Relaxed structures from a DFT study of these cases:
- atomic O on the Ni/Si-terminated NiSi(111) surface; axes b < a < c, 1.3 O atoms/nm²
- subsurface interstitial O under the Ni/Si-terminated NiSi(111) surface; axes b < a < c, 1.3 O atoms/nm²
- inward diffusion of O at the Ni/Si-terminated NiSi(111) surface; axes b < a < c, 1.3 O atoms/nm²
- outward diffusion of O at the Ni/Si-terminated NiSi(111) surface; axes b < a < c, 1.3 O atoms/nm²
- the transition state for diffusion of O into the Ni/Si-terminated NiSi(111) surface; axes b < a < c, 1.3 O atoms/nm²

They can include metastable forms, forms that only their symmetry keeps from distorting, and reference structures, such as a clean host or a free molecule. Many lattices were held, and may come from another functional. Learned potentials proposed many of the starting structures, and made any amorphous part.

A slab (36 Ni, 1 O and 40 Si atoms), relaxed in rev-vdW-DF2 with the first 26 atoms held:
77
Lattice="10.154 0 0 -0.47 7.5943 0 0 0 24.3" pbc="T T F"
Si 8.977 0.833 5.5
Si 3.665 4.63 5.5
Ni 1.128 0.699 5.714
Ni 5.97 4.496 5.714
Si 5.958 2.223 5.849
Si 0.646 6.02 5.849
Si 3.379 1.497 5.925
Si 8.221 5.294 5.925
Ni 8.209 3.022 6.06
Ni 2.897 6.819 6.06
Si 0.36 2.887 6.274
Si 5.202 6.684 6.274
Ni 7.278 0.711 7.01
Ni 1.966 4.508 7.01
Ni 4.285 3.147 7.279
Ni 9.127 6.944 7.279
Si 1.049 0.97 8.015
Si 5.891 4.768 8.015
Ni 3.354 0.836 8.229
Ni 8.196 4.633 8.229
Si 5.605 1.635 8.44
Si 8.184 2.361 8.365
Si 0.293 5.432 8.44
Si 2.872 6.158 8.365
Ni 0.281 3.159 8.575
Ni 5.123 6.956 8.575
Si 2.584 3.022 8.775
Si 7.428 6.819 8.772
Ni 9.505 0.852 9.55
Ni 4.192 4.649 9.552
Ni 6.489 3.293 9.807
Ni 1.182 7.091 9.81
Si 3.239 1.143 10.523
Si 8.083 4.937 10.521
Ni 5.563 1.004 10.749
Ni 0.249 4.797 10.751
Si 7.816 1.778 10.94
Si 0.219 2.523 10.893
Si 2.499 5.568 10.947
Si 5.064 6.324 10.884
Ni 2.465 3.296 11.093
Ni 7.313 7.1 11.086
Si 4.781 3.178 11.33
Si 9.631 6.974 11.321
Ni 6.373 4.81 12.037
Ni 1.539 1.026 12.058
Ni 8.687 3.462 12.263
Ni 3.384 7.262 12.261
Si 5.44 1.285 13.069
Si 0.134 5.064 13.083
Ni 7.736 1.142 13.223
Ni 2.449 4.931 13.222
Si 2.396 2.681 13.443
Si 7.256 6.47 13.409
Si 9.973 1.961 13.506
Si 4.682 5.751 13.467
Ni 4.66 3.463 13.63
Ni 9.514 7.274 13.602
Si 7.001 3.327 13.781
Si 1.68 7.088 13.758
Ni 3.732 1.18 14.544
Ni 8.58 4.976 14.565
Ni 0.737 3.603 14.9
Ni 5.587 7.421 14.852
Si 7.568 1.402 15.63
Si 2.188 5.224 15.632
Ni 4.635 5.173 15.68
Ni 9.931 1.384 15.76
Ni 1.366 7.405 15.932
Si 2.02 2.053 16.039
Si 4.575 2.903 16.005
Ni 6.73 3.626 15.985
Si 6.911 5.915 16.014
Si 9.327 6.735 15.971
Si 3.643 7.139 16.169
Si 8.99 3.393 16.277
O 3.255 2.659 17.053

A slab (36 Ni, 1 O and 40 Si atoms), relaxed in rev-vdW-DF2 with the first 26 atoms held:
77
Lattice="10.154 0 0 -0.47 7.5943 0 0 0 24.3" pbc="T T F"
Si 8.977 0.833 5.5
Si 3.665 4.63 5.5
Ni 1.128 0.699 5.714
Ni 5.97 4.496 5.714
Si 5.958 2.223 5.849
Si 0.646 6.02 5.849
Si 3.379 1.497 5.925
Si 8.221 5.294 5.925
Ni 8.209 3.022 6.06
Ni 2.897 6.819 6.06
Si 0.36 2.887 6.274
Si 5.202 6.684 6.274
Ni 7.278 0.711 7.01
Ni 1.966 4.508 7.01
Ni 4.285 3.147 7.279
Ni 9.127 6.944 7.279
Si 1.049 0.97 8.015
Si 5.891 4.768 8.015
Ni 3.354 0.836 8.229
Ni 8.196 4.633 8.229
Si 5.605 1.635 8.44
Si 8.184 2.361 8.365
Si 0.293 5.432 8.44
Si 2.872 6.158 8.365
Ni 0.281 3.159 8.575
Ni 5.123 6.956 8.575
Si 2.583 3.022 8.79
Si 7.426 6.819 8.769
Ni 9.505 0.853 9.544
Ni 4.187 4.648 9.544
Ni 6.492 3.299 9.802
Ni 1.184 7.091 9.797
Si 3.232 1.14 10.535
Si 8.077 4.936 10.527
Ni 5.56 1.004 10.749
Ni 0.24 4.791 10.727
Si 7.821 1.782 10.93
Si 0.226 2.517 10.897
Si 5.054 6.319 10.89
Si 2.494 5.564 10.95
Ni 2.47 3.296 11.133
Ni 7.3 7.103 11.081
Si 4.785 3.183 11.309
Si 9.628 6.983 11.3
Ni 1.535 1.023 12.068
Ni 6.379 4.816 12.059
Ni 8.697 3.445 12.273
Ni 3.369 7.251 12.278
Si 0.123 5.087 13.026
Si 5.422 1.265 13.071
Ni 7.727 1.153 13.2
Ni 2.438 4.939 13.248
Si 7.224 6.503 13.403
Si 2.366 2.664 13.525
Si 4.672 5.759 13.486
Si 9.979 1.949 13.566
Ni 4.641 3.474 13.586
Ni 9.503 7.275 13.58
Si 6.977 3.295 13.772
Si 1.67 7.087 13.778
Ni 8.524 4.971 14.456
Ni 3.749 1.158 14.556
Ni 0.685 3.695 14.784
Ni 5.598 7.412 14.879
Si 7.616 1.399 15.618
Ni 4.618 5.14 15.723
Si 2.215 5.18 15.658
Ni 9.971 1.396 15.822
Si 4.604 2.899 15.893
Si 9.256 6.686 15.898
Ni 1.328 7.336 15.93
Ni 6.775 3.606 15.973
Si 6.921 5.882 16.017
Si 9.048 3.45 16.219
Si 3.702 7.13 16.248
O 1.476 1.354 17.125
Si 3.116 1.446 17.07

A slab (36 Ni, 1 O and 40 Si atoms), relaxed in rev-vdW-DF2 with the first 26 atoms held:
77
Lattice="10.154 0 0 -0.47 7.5943 0 0 0 24.3" pbc="T T F"
Si 8.977 0.833 5.5
Si 3.665 4.63 5.5
Ni 1.128 0.699 5.714
Ni 5.97 4.496 5.714
Si 5.958 2.223 5.849
Si 0.646 6.02 5.849
Si 3.379 1.497 5.925
Si 8.221 5.294 5.925
Ni 8.209 3.022 6.06
Ni 2.897 6.819 6.06
Si 0.36 2.887 6.274
Si 5.202 6.684 6.274
Ni 7.278 0.711 7.01
Ni 1.966 4.508 7.01
Ni 4.285 3.147 7.279
Ni 9.127 6.944 7.279
Si 1.049 0.97 8.015
Si 5.891 4.768 8.015
Ni 3.354 0.836 8.229
Ni 8.196 4.633 8.229
Si 5.605 1.635 8.44
Si 8.184 2.361 8.365
Si 0.293 5.432 8.44
Si 2.872 6.158 8.365
Ni 0.281 3.159 8.575
Ni 5.123 6.956 8.575
Si 2.582 3.014 8.778
Si 7.429 6.823 8.789
Ni 4.188 4.641 9.542
Ni 9.508 0.855 9.553
Ni 6.502 3.293 9.82
Ni 1.172 7.094 9.795
Si 3.251 1.117 10.536
Si 8.082 4.944 10.533
Ni 5.571 1.003 10.711
Ni 0.245 4.8 10.749
Si 7.845 1.779 10.949
Si 0.237 2.524 10.892
Si 2.476 5.536 10.927
Si 5.086 6.308 10.877
Ni 2.474 3.287 11.112
Ni 7.322 7.107 11.132
Si 4.765 3.206 11.322
Si 9.644 6.983 11.331
Ni 1.562 1.028 12.069
Ni 6.395 4.822 12.082
Ni 3.34 7.126 12.192
Ni 8.709 3.466 12.278
Si 5.681 1.513 12.907
Si 0.155 5.09 13.069
Ni 7.862 1.173 13.298
Ni 2.466 4.964 13.312
Si -0.098 1.987 13.488
Si 2.439 2.674 13.483
Si 4.722 5.707 13.543
Si 7.283 6.486 13.475
Ni 9.52 7.275 13.615
Ni 4.689 3.447 13.663
O 4.804 0.386 13.766
Si 1.654 7.156 13.811
Si 7.054 3.355 13.87
Ni 8.618 4.974 14.564
Ni 0.734 3.654 14.879
Ni 3.583 1.315 15.004
Ni 5.749 7.291 15.068
Si 7.564 1.408 15.722
Ni 9.897 1.367 15.71
Si 2.241 5.202 15.701
Ni 4.606 5.206 15.782
Ni 6.718 3.625 16.049
Si 9.327 6.726 16
Ni 1.344 7.398 16.025
Si 1.889 2.159 16.137
Si 4.532 3.021 16.085
Si 7.013 5.857 16.164
Si 8.986 3.389 16.28
Si 3.605 7.108 16.508

A slab (36 Ni, 1 O and 40 Si atoms), relaxed in rev-vdW-DF2 with the first 26 atoms held:
77
Lattice="10.154 0 0 -0.47 7.5943 0 0 0 24.3" pbc="T T F"
Si 8.977 0.833 5.5
Si 3.665 4.63 5.5
Ni 1.128 0.699 5.714
Ni 5.97 4.496 5.714
Si 5.958 2.223 5.849
Si 0.646 6.02 5.849
Si 3.379 1.497 5.925
Si 8.221 5.294 5.925
Ni 8.209 3.022 6.06
Ni 2.897 6.819 6.06
Si 0.36 2.887 6.274
Si 5.202 6.684 6.274
Ni 7.278 0.711 7.01
Ni 1.966 4.508 7.01
Ni 4.285 3.147 7.279
Ni 9.127 6.944 7.279
Si 1.049 0.97 8.015
Si 5.891 4.768 8.015
Ni 3.354 0.836 8.229
Ni 8.196 4.633 8.229
Si 5.605 1.635 8.44
Si 8.184 2.361 8.365
Si 0.293 5.432 8.44
Si 2.872 6.158 8.365
Ni 0.281 3.159 8.575
Ni 5.123 6.956 8.575
Si 2.586 3.025 8.791
Si 7.429 6.816 8.777
Ni 9.502 0.854 9.542
Ni 4.188 4.656 9.546
Ni 6.5 3.294 9.792
Ni 1.189 7.098 9.795
Si 8.107 4.907 10.532
Si 3.205 1.151 10.556
Ni 5.545 1.01 10.712
Ni 0.269 4.784 10.749
Si 0.229 2.511 10.9
Si 2.512 5.593 10.947
Si 5.071 6.332 10.873
Si 7.814 1.78 10.975
Ni 2.463 3.313 11.128
Ni 7.327 7.1 11.088
Si 4.785 3.187 11.296
Si 9.653 6.968 11.284
Ni 6.386 4.803 12.019
Ni 1.533 1.096 12.18
Ni 8.73 3.43 12.338
Ni 3.39 7.283 12.286
Si 5.446 1.337 13.006
Si 0.148 5.017 13.09
Ni 2.441 4.999 13.23
Ni 7.719 1.151 13.258
Si 4.686 5.728 13.421
Si 7.29 6.453 13.373
Si 2.391 2.759 13.531
Ni 9.536 7.215 13.507
Ni 4.674 3.492 13.586
Si 9.871 1.889 13.655
Si 7.016 3.386 13.812
Si 1.709 7.176 13.857
Ni 3.798 1.242 14.534
Ni 8.621 5.008 14.632
Ni 5.536 7.397 14.687
Ni 0.948 3.899 15.14
O 9.841 2.219 15.357
Ni 8.071 7.529 15.433
Si 2.525 5.35 15.644
Ni 4.787 5.224 15.706
Si 6.922 1.501 15.759
Si -0.09 6.398 15.779
Si 4.616 3.015 15.977
Ni 6.825 3.676 16.042
Ni 1.794 7.535 16.091
Si 2.366 2.232 16.237
Si 6.881 5.909 16.168
Si 9.083 3.412 16.388
Si 4.009 7.329 16.395

A slab (36 Ni, 1 O and 40 Si atoms), relaxed in rev-vdW-DF2 with the first 26 atoms held:
77
Lattice="10.154 0 0 -0.47 7.5943 0 0 0 24.3" pbc="T T F"
Si 8.977 0.833 5.5
Si 3.665 4.63 5.5
Ni 1.128 0.699 5.714
Ni 5.97 4.496 5.714
Si 5.958 2.223 5.849
Si 0.646 6.02 5.849
Si 3.379 1.497 5.925
Si 8.221 5.294 5.925
Ni 8.209 3.022 6.06
Ni 2.897 6.819 6.06
Si 0.36 2.887 6.274
Si 5.202 6.684 6.274
Ni 7.278 0.711 7.01
Ni 1.966 4.508 7.01
Ni 4.285 3.147 7.279
Ni 9.127 6.944 7.279
Si 1.049 0.97 8.015
Si 5.891 4.768 8.015
Ni 3.354 0.836 8.229
Ni 8.196 4.633 8.229
Si 5.605 1.635 8.44
Si 8.184 2.361 8.365
Si 0.293 5.432 8.44
Si 2.872 6.158 8.365
Ni 0.281 3.159 8.575
Ni 5.123 6.956 8.575
Si 2.586 3.023 8.759
Si 7.424 6.81 8.782
Ni 9.493 0.832 9.54
Ni 4.201 4.664 9.543
Ni 6.486 3.283 9.822
Ni 1.158 7.08 9.801
Si 3.239 1.144 10.523
Si 8.081 4.927 10.528
Ni 5.562 0.998 10.771
Si 0.194 2.526 10.842
Ni 0.251 4.795 10.786
Si 2.509 5.587 10.919
Si 5.061 6.322 10.888
Si 7.817 1.758 10.968
Ni 2.463 3.32 11.015
Ni 7.303 7.083 11.105
Si 4.747 3.168 11.324
Si 9.602 6.956 11.354
Ni 1.492 0.944 11.912
Ni 6.354 4.796 12.046
Ni 8.646 3.447 12.275
Ni 3.389 7.273 12.262
Si 5.416 1.25 13.123
Si 0.164 5.091 13.116
Ni 2.482 5.011 13.202
Ni 7.749 1.116 13.265
O 1.016 2.181 13.313
Si 7.303 6.407 13.444
Si 4.708 5.758 13.479
Ni 4.591 3.449 13.604
Ni 9.49 7.228 13.675
Si 6.912 3.287 13.785
Si 1.695 7.125 13.773
Si 2.337 2.959 14.048
Si 9.611 2.268 14.051
Ni 3.734 1.22 14.645
Ni 8.629 4.759 14.576
Ni 5.633 7.355 14.886
Si 2.312 5.247 15.646
Si 7.512 1.338 15.713
Ni 0.657 3.709 15.658
Ni 4.646 5.156 15.726
Si 9.496 6.476 15.93
Ni 9.888 1.229 16.006
Ni 6.667 3.558 16
Si 6.983 5.82 16.008
Ni 1.436 7.429 15.972
Si 4.466 2.939 16.102
Si 3.726 7.187 16.262
Si 2.104 2.073 16.408
Si 8.819 3.244 16.673

A slab (36 Ni, 1 O and 40 Si atoms), relaxed in rev-vdW-DF2 with the first 26 atoms held:
77
Lattice="10.154 0 0 -0.47 7.5943 0 0 0 24.3" pbc="T T F"
Si 8.977 0.833 5.5
Si 3.665 4.63 5.5
Ni 1.128 0.699 5.714
Ni 5.97 4.496 5.714
Si 5.958 2.223 5.849
Si 0.646 6.02 5.849
Si 3.379 1.497 5.925
Si 8.221 5.294 5.925
Ni 8.209 3.022 6.06
Ni 2.897 6.819 6.06
Si 0.36 2.887 6.274
Si 5.202 6.684 6.274
Ni 7.278 0.711 7.01
Ni 1.966 4.508 7.01
Ni 4.285 3.147 7.279
Ni 9.127 6.944 7.279
Si 1.049 0.97 8.015
Si 5.891 4.768 8.015
Ni 3.354 0.836 8.229
Ni 8.196 4.633 8.229
Si 5.605 1.635 8.44
Si 8.184 2.361 8.365
Si 0.293 5.432 8.44
Si 2.872 6.158 8.365
Ni 0.281 3.159 8.575
Ni 5.123 6.956 8.575
Si 2.586 3.036 8.781
Si 7.429 6.836 8.796
Ni 9.513 0.862 9.572
Ni 4.194 4.621 9.568
Ni 1.167 7.08 9.814
Ni 6.504 3.303 9.857
Ni 5.585 0.907 10.546
Si 3.202 1.125 10.458
Si 8.083 4.958 10.546
Ni 0.25 4.816 10.763
Si 0.233 2.546 10.896
Si 5.087 6.302 10.901
Si 7.833 1.772 11.019
Si 2.493 5.544 10.951
Ni 2.528 3.287 11.133
Ni 7.334 7.114 11.144
Si 9.65 7.008 11.374
Si 4.812 3.325 11.509
Ni 1.586 1.071 12.07
Ni 6.405 4.879 12.133
O 5.132 1.74 12.195
Ni 3.323 7.222 12.167
Ni 8.721 3.507 12.299
Si 0.19 5.155 13.093
Ni 2.484 5 13.319
Ni 7.92 1.273 13.489
Si -0.044 2.053 13.477
Si 2.503 2.723 13.516
Si 7.293 6.606 13.486
Si 4.676 5.956 13.59
Ni 9.623 7.34 13.666
Si 5.646 1.627 13.795
Si 1.805 7.262 13.84
Si 7.09 3.538 13.933
Ni 4.696 3.734 13.939
Ni 8.646 5.1 14.602
Ni 0.773 3.721 14.898
Ni 3.755 1.365 14.977
Ni 5.622 7.481 15.046
Ni 9.911 1.473 15.695
Si 2.323 5.275 15.691
Si 7.573 1.485 15.897
Ni 4.691 5.346 15.95
Si 9.361 6.842 16.024
Ni 1.395 7.51 16.019
Si 1.966 2.238 16.138
Si 7.008 6 16.143
Ni 6.754 3.745 16.165
Si 4.514 3.15 16.265
Si 9.017 3.49 16.276
Si 3.644 7.247 16.49

A slab (36 Ni, 1 O and 40 Si atoms), relaxed in rev-vdW-DF2 with the first 26 atoms held:
77
Lattice="10.154 0 0 -0.47 7.5943 0 0 0 24.3" pbc="T T F"
Si 8.977 0.833 5.5
Si 3.665 4.63 5.5
Ni 1.128 0.699 5.714
Ni 5.97 4.496 5.714
Si 5.958 2.223 5.849
Si 0.646 6.02 5.849
Si 3.379 1.497 5.925
Si 8.221 5.294 5.925
Ni 8.209 3.022 6.06
Ni 2.897 6.819 6.06
Si 0.36 2.887 6.274
Si 5.202 6.684 6.274
Ni 7.278 0.711 7.01
Ni 1.966 4.508 7.01
Ni 4.285 3.147 7.279
Ni 9.127 6.944 7.279
Si 1.049 0.97 8.015
Si 5.891 4.768 8.015
Ni 3.354 0.836 8.229
Ni 8.196 4.633 8.229
Si 5.605 1.635 8.44
Si 8.184 2.361 8.365
Si 0.293 5.432 8.44
Si 2.872 6.158 8.365
Ni 0.281 3.159 8.575
Ni 5.123 6.956 8.575
Si 2.574 3.024 8.76
Si 7.428 6.837 8.788
Ni 9.5 0.876 9.572
Ni 4.195 4.685 9.56
Ni 6.534 3.32 9.787
Ni 1.176 7.098 9.815
Si 3.229 1.08 10.538
Si 8.1 4.969 10.545
Ni 5.585 0.897 10.646
Ni 0.244 4.833 10.773
Si 0.203 2.546 10.926
Si 7.811 1.82 10.995
Si 4.69 3.038 10.997
Si 2.495 5.577 10.99
Si 5.102 6.262 10.955
Ni 2.418 3.311 11.072
Ni 7.339 7.154 11.098
Si 9.646 7.027 11.369
Ni 1.566 1.077 12.114
Ni 6.517 4.947 12.171
Ni 8.703 3.508 12.332
Ni 3.405 7.255 12.314
O 5.074 2.717 12.594
Si 5.469 1.108 13.083
Si 0.167 5.143 13.111
Ni 7.757 1.251 13.321
Ni 2.474 5.006 13.295
Si 2.433 2.764 13.52
Si 7.322 6.585 13.498
Si 10.026 2.038 13.558
Si 4.741 5.788 13.623
Ni 9.577 7.353 13.669
Si 1.733 7.183 13.855
Si 7.096 3.475 13.959
Ni 4.684 3.62 14.22
Ni 3.748 1.237 14.711
Ni 8.66 5.096 14.651
Ni 0.768 3.715 14.943
Ni 5.635 7.512 14.966
Si 7.611 1.483 15.748
Si 2.315 5.276 15.703
Ni 9.986 1.49 15.807
Ni 4.677 5.33 15.98
Ni 1.426 7.49 16.045
Si 2.107 2.205 16.125
Ni 6.686 3.69 16.122
Si 6.982 5.992 16.117
Si 9.364 6.854 16.062
Si 8.987 3.481 16.334
Si 4.433 3.056 16.398
Si 3.698 7.296 16.381

A slab (36 Ni, 1 O and 40 Si atoms), relaxed in rev-vdW-DF2 with the first 26 atoms held:
77
Lattice="10.154 0 0 -0.47 7.5943 0 0 0 24.3" pbc="T T F"
Si 8.977 0.833 5.5
Si 3.665 4.63 5.5
Ni 1.128 0.699 5.714
Ni 5.97 4.496 5.714
Si 5.958 2.223 5.849
Si 0.646 6.02 5.849
Si 3.379 1.497 5.925
Si 8.221 5.294 5.925
Ni 8.209 3.022 6.06
Ni 2.897 6.819 6.06
Si 0.36 2.887 6.274
Si 5.202 6.684 6.274
Ni 7.278 0.711 7.01
Ni 1.966 4.508 7.01
Ni 4.285 3.147 7.279
Ni 9.127 6.944 7.279
Si 1.049 0.97 8.015
Si 5.891 4.768 8.015
Ni 3.354 0.836 8.229
Ni 8.196 4.633 8.229
Si 5.605 1.635 8.44
Si 8.184 2.361 8.365
Si 0.293 5.432 8.44
Si 2.872 6.158 8.365
Ni 0.281 3.159 8.575
Ni 5.123 6.956 8.575
Si 2.585 3.028 8.771
Si 7.43 6.821 8.783
Ni 4.195 4.653 9.546
Ni 9.504 0.852 9.573
Ni 6.492 3.292 9.807
Ni 1.172 7.095 9.79
Si 3.223 1.155 10.506
Si 8.091 4.917 10.533
Ni 0.253 4.789 10.739
Ni 5.535 1.016 10.753
Si 0.203 2.52 10.916
Si 2.506 5.592 10.91
Si 5.07 6.339 10.869
Si 7.792 1.773 10.994
Ni 2.445 3.316 11.096
Ni 7.32 7.104 11.106
Si 4.783 3.198 11.312
Si 9.633 6.933 11.336
Ni 1.518 0.989 12.005
Ni 6.368 4.83 12.031
Ni 3.366 7.281 12.242
Ni 8.71 3.432 12.316
Si 5.407 1.293 13.086
Si 0.141 5.056 13.09
Ni 2.45 5.015 13.192
Si 2.476 2.703 13.344
Ni 7.708 1.151 13.353
Si 7.212 6.472 13.43
Si 9.898 1.831 13.472
Si 4.669 5.793 13.461
Ni 4.644 3.525 13.606
Ni 9.497 7.185 13.641
Si 6.95 3.346 13.758
Si 1.691 7.162 13.802
O 1.014 2.655 14.352
Ni 8.53 4.893 14.501
Ni 3.734 1.29 14.619
Ni 5.493 7.432 14.853
Si 2.239 5.264 15.54
Ni 9.281 0.978 15.685
Si 7.074 1.564 15.741
Ni 4.553 5.262 15.74
Ni 1.712 0.02 15.948
Si 4.465 3.01 15.947
Ni 6.6 3.774 15.928
Si 6.949 6.031 15.979
Si 9.445 6.375 16.009
Si 1.022 2.282 16.13
Si 3.541 7.282 16.232
Si 8.77 3.207 16.405
Ni 0.432 4.488 16.574

A slab (36 Ni, 1 O and 40 Si atoms), relaxed in rev-vdW-DF2 with the first 26 atoms held:
77
Lattice="10.154 0 0 -0.47 7.5943 0 0 0 24.3" pbc="T T F"
Si 8.977 0.833 5.5
Si 3.665 4.63 5.5
Ni 1.128 0.699 5.714
Ni 5.97 4.496 5.714
Si 5.958 2.223 5.849
Si 0.646 6.02 5.849
Si 3.379 1.497 5.925
Si 8.221 5.294 5.925
Ni 8.209 3.022 6.06
Ni 2.897 6.819 6.06
Si 0.36 2.887 6.274
Si 5.202 6.684 6.274
Ni 7.278 0.711 7.01
Ni 1.966 4.508 7.01
Ni 4.285 3.147 7.279
Ni 9.127 6.944 7.279
Si 1.049 0.97 8.015
Si 5.891 4.768 8.015
Ni 3.354 0.836 8.229
Ni 8.196 4.633 8.229
Si 5.605 1.635 8.44
Si 8.184 2.361 8.365
Si 0.293 5.432 8.44
Si 2.872 6.158 8.365
Ni 0.281 3.159 8.575
Ni 5.123 6.956 8.575
Si 2.583 3.012 8.775
Si 7.424 6.82 8.775
Ni 4.193 4.628 9.527
Ni 9.498 0.851 9.55
Ni 6.475 3.29 9.799
Ni 1.191 7.091 9.815
Si 3.248 1.146 10.524
Si 8.066 4.939 10.516
Ni 0.231 4.785 10.716
Ni 5.547 1.056 10.909
Si 7.81 1.791 10.941
Si 0.217 2.513 10.89
Si 2.478 5.503 10.896
Si 5.047 6.336 10.86
Ni 2.474 3.271 11.106
Ni 7.296 7.107 11.1
Si 9.623 6.964 11.311
Si 4.805 3.252 11.362
Ni 6.383 4.868 12.036
Ni 1.53 1.013 12.068
Ni 3.293 7.185 12.155
Ni 8.703 3.464 12.266
Si 0.191 5.082 13.028
Ni 7.578 1.186 13.197
Ni 2.484 4.932 13.246
Si 5.147 1.056 13.297
Si 2.433 2.652 13.398
Si 7.306 6.483 13.421
Si 9.928 1.945 13.481
Si 4.664 5.911 13.516
Ni 4.804 3.732 13.64
Ni 9.512 7.263 13.59
Si 7.023 3.384 13.784
Si 1.685 7.089 13.787
O 3.913 2.026 14.068
Ni 8.683 4.943 14.511
Ni 0.868 3.585 14.842
Ni 5.724 7.408 14.898
Si 7.546 1.487 15.62
Si 2.406 5.243 15.646
Ni 9.913 1.33 15.671
Ni 4.748 5.276 15.816
Si 9.462 6.664 15.945
Ni 6.832 3.711 15.985
Si 7.101 5.964 16.019
Ni 1.476 7.42 16.005
Si 3.81 7.316 16.222
Si 1.775 2.147 16.297
Si 9.081 3.396 16.258
Si 4.749 3.21 16.613
Ni 3.572 1.519 17.247

A slab (36 Ni, 1 O and 40 Si atoms), relaxed in rev-vdW-DF2 with the first 26 atoms held:
77
Lattice="10.154 0 0 -0.47 7.5943 0 0 0 24.3" pbc="T T F"
Si 8.977 0.833 5.5
Si 3.665 4.63 5.5
Ni 1.128 0.699 5.714
Ni 5.97 4.496 5.714
Si 5.958 2.223 5.849
Si 0.646 6.02 5.849
Si 3.379 1.497 5.925
Si 8.221 5.294 5.925
Ni 8.209 3.022 6.06
Ni 2.897 6.819 6.06
Si 0.36 2.887 6.274
Si 5.202 6.684 6.274
Ni 7.278 0.711 7.01
Ni 1.966 4.508 7.01
Ni 4.285 3.147 7.279
Ni 9.127 6.944 7.279
Si 1.049 0.97 8.015
Si 5.891 4.768 8.015
Ni 3.354 0.836 8.229
Ni 8.196 4.633 8.229
Si 5.605 1.635 8.44
Si 8.184 2.361 8.365
Si 0.293 5.432 8.44
Si 2.872 6.158 8.365
Ni 0.281 3.159 8.575
Ni 5.123 6.956 8.575
Si 2.584 3.026 8.784
Si 7.423 6.804 8.757
Ni 9.504 0.832 9.516
Ni 4.184 4.647 9.562
Ni 6.493 3.293 9.81
Ni 1.171 7.092 9.8
Si 3.222 1.141 10.531
Si 8.091 4.933 10.521
Ni 5.542 0.985 10.719
Si 7.791 1.712 10.88
Si 0.209 2.529 10.862
Ni 0.237 4.852 10.885
Si 5.051 6.31 10.899
Si 2.499 5.595 10.956
Ni 2.452 3.317 11.119
Ni 7.311 7.072 11.064
Si 4.778 3.156 11.327
Si 9.653 7.074 11.348
Ni 6.363 4.783 12.043
Ni 1.552 1.103 12.072
Ni 8.615 3.37 12.158
Ni 3.396 7.261 12.29
Si 5.5 1.278 13.043
Ni 7.789 1.126 13.217
Si -0.083 4.8 13.228
Ni 2.279 4.999 13.233
Si 7.26 6.448 13.297
Si 2.442 2.716 13.471
Si 4.623 5.717 13.497
Si 9.946 2.146 13.612
Ni 4.681 3.446 13.621
Ni 9.653 7.57 13.626
Si 7.016 3.291 13.794
Si 1.719 7.21 13.833
O 8.796 5.825 13.909
Ni 3.849 1.173 14.543
Ni 5.758 7.322 14.827
Ni 0.822 3.669 15.015
Si 7.731 1.313 15.602
Ni 4.663 5.106 15.709
Si 2.302 5.297 15.657
Ni 8.798 5.057 15.763
Ni 0.007 1.364 15.869
Si 4.621 2.857 16.009
Ni 6.789 3.488 16.022
Si 2.267 2.223 16.056
Si 6.767 5.795 16.129
Ni 1.71 7.558 16.056
Si 3.913 7.19 16.276
Si -0.303 6.824 16.427
Si 9.056 3.103 16.612

A slab (36 Ni, 1 O and 40 Si atoms), relaxed in rev-vdW-DF2 with the first 26 atoms held:
77
Lattice="10.154 0 0 -0.47 7.5943 0 0 0 24.3" pbc="T T F"
Si 8.977 0.833 5.5
Si 3.665 4.63 5.5
Ni 1.128 0.699 5.714
Ni 5.97 4.496 5.714
Si 5.958 2.223 5.849
Si 0.646 6.02 5.849
Si 3.379 1.497 5.925
Si 8.221 5.294 5.925
Ni 8.209 3.022 6.06
Ni 2.897 6.819 6.06
Si 0.36 2.887 6.274
Si 5.202 6.684 6.274
Ni 7.278 0.711 7.01
Ni 1.966 4.508 7.01
Ni 4.285 3.147 7.279
Ni 9.127 6.944 7.279
Si 1.049 0.97 8.015
Si 5.891 4.768 8.015
Ni 3.354 0.836 8.229
Ni 8.196 4.633 8.229
Si 5.605 1.635 8.44
Si 8.184 2.361 8.365
Si 0.293 5.432 8.44
Si 2.872 6.158 8.365
Ni 0.281 3.159 8.575
Ni 5.123 6.956 8.575
Si 2.585 3.026 8.78
Si 7.427 6.822 8.781
Ni 4.183 4.65 9.543
Ni 9.502 0.835 9.557
Ni 6.515 3.29 9.813
Ni 1.172 7.084 9.817
Si 3.226 1.142 10.525
Si 8.092 4.938 10.49
Ni 5.561 1.018 10.718
Ni 0.267 4.82 10.803
Si 0.259 2.509 10.872
Si 5.019 6.367 10.851
Si 7.818 1.754 10.957
Si 2.506 5.584 10.964
Ni 2.484 3.308 11.111
Ni 7.332 7.084 11.131
Si 4.795 3.179 11.313
Si 9.642 6.972 11.366
Ni 6.244 4.908 11.941
Ni 1.546 1.02 12.072
Ni 8.806 3.4 12.179
Ni 3.387 7.285 12.281
Si 5.493 1.276 13.021
Si 0.193 5.085 13.202
Ni 7.81 1.201 13.303
Ni 2.479 4.949 13.251
Si 2.446 2.659 13.441
O 7.674 4.476 13.436
Si 4.683 5.783 13.489
Si 7.368 6.454 13.454
Si -0.105 1.986 13.562
Ni 4.661 3.471 13.598
Ni 9.559 7.272 13.652
Si 1.746 7.163 13.849
Si 6.844 3.135 14.115
Ni 3.872 1.195 14.588
Ni 5.713 7.423 14.831
Ni 0.844 3.659 14.932
Ni 8.82 5.174 15.076
Si 2.399 5.248 15.638
Si 7.809 1.33 15.742
Ni 4.794 5.175 15.71
Ni 0.012 1.433 15.842
Si 4.64 2.949 16.013
Si 2.264 2.206 16.052
Si 6.942 5.983 16.116
Si -0.417 6.837 16.094
Ni 1.693 7.516 16.064
Ni 6.862 3.615 16.261
Si 3.911 7.204 16.325
Si 9.164 3.359 16.436
